Relaxed crystal structures

SiH2IF (Cmc21), relaxed in r2SCAN+D4:
{"group": "Cmc2_1", "cell": {"a": 7.58, "b": 6.677, "c": 8.541}, "sites": [["Si", "4a", 0, 0.055, 0], ["H", "8b", 0.1638, 0.0566, 0.0921], ["I", "4a", 0, 0.3521, 0.8323], ["F", "4a", 0, 0.1378, 0.3898]]}

SiH2IF (P21/m), relaxed in r2SCAN+D4:
{"group": "P2_1/m", "cell": {"a": 4.598, "b": 7.18, "c": 6.19, "beta": 100.16}, "sites": [["Si", "2e", 0.6142, 0.25, 0.7298], ["I", "2e", 0.7764, 0.25, 0.1263], ["F", "2e", 0.2607, 0.25, 0.6761], ["H", "4f", 0.7161, 0.0772, 0.6396]]}

SiIF3 (P21/m), relaxed in r2SCAN+D4:
{"group": "P2_1/m", "cell": {"a": 4.756, "b": 7.19, "c": 6.401, "beta": 86.06}, "sites": [["Si", "2e", 0.8682, 0.25, 0.7346], ["I", "2e", 0.729, 0.25, 0.0999], ["F", "2e", 0.1981, 0.25, 0.6964], ["F", "4f", 0.7545, 0.0739, 0.6225]]}

SiHIF2 (P21), relaxed in r2SCAN+D4:
{"group": "P2_1", "cell": {"a": 4.659, "b": 7.232, "c": 6.344, "beta": 84.04}, "sites": [["Si", "2a", 0.8711, 0.25, 0.7305], ["I", "2a", 0.7302, 0.23, 0.1068], ["F", "2a", 0.2123, 0.2477, 0.6891], ["F", "2a", 0.7677, 0.0701, 0.6182], ["H", "2a", 0.7581, 0.415, 0.6345]]}

Si2H6ICl (Cm), relaxed in r2SCAN+D4:
{"group": "Cm", "cell": {"a": 5.729, "b": 6.981, "c": 9.124, "beta": 89.26}, "sites": [["Si", "2a", 0.055, 0, 0.007], ["I", "2a", 0.3269, 0, 0.795], ["H", "2a", 0.8163, 0, 0.9488], ["H", "4b", 0.106, 0.1748, 0.0919], ["Si", "2a", 0.9187, 0, 0.4668], ["Cl", "2a", 0.6748, 0, 0.3], ["H", "2a", 0.153, 0, 0.3976], ["H", "4b", 0.8761, 0.1749, 0.5537]]}

Si2H3IF4 (R3m), relaxed in r2SCAN+D4:
{"group": "R3m", "cell": {"a": 7.865, "c": 11.15}, "sites": [["Si", "3a", 0, 0, 0], ["F", "3a", 0, 0, 0.1401], ["F", "9b", 0.1079, 0.8921, 0.9531], ["Si", "3a", 0, 0, 0.4303], ["H", "9b", 0.1037, 0.8963, 0.3925], ["I", "3a", 0, 0, 0.6514]]}

SiI2F2 (P21/m), relaxed in r2SCAN+D4:
{"group": "P2_1/m", "cell": {"a": 4.871, "b": 9.834, "c": 7.061, "beta": 89.17}, "sites": [["Si", "2e", 0.8591, 0.25, 0.5936], ["I", "4f", 0.733, 0.0456, 0.7606], ["F", "2e", 0.1808, 0.25, 0.5613], ["F", "2e", 0.7312, 0.25, 0.3896]]}

SiHI2F (P21/m), relaxed in r2SCAN+D4:
{"group": "P2_1/m", "cell": {"a": 4.78, "b": 14.693, "c": 4.869, "beta": 119.49}, "sites": [["Si", "2e", 0.1595, 0.25, 1.1011], ["I", "4f", 0.1803, 0.1109, 0.38], ["F", "2e", 0.4765, 0.25, 1.0712], ["H", "2e", -0.124, 0.25, 0.7844]]}

SiHIF2 (P-1), relaxed in r2SCAN+D4:
{"group": "P-1", "cell": {"a": 4.677, "b": 7.202, "c": 6.34, "alpha": 89.68, "beta": 84.47, "gamma": 90.73}, "sites": [["Si", "2i", 0.8657, 0.2686, 0.7313], ["I", "2i", 0.7336, 0.2431, 0.1077], ["F", "2i", 0.205, 0.2712, 0.6864], ["F", "2i", 0.7562, 0.0894, 0.6199], ["H", "2i", 0.7536, 0.4354, 0.6367]]}
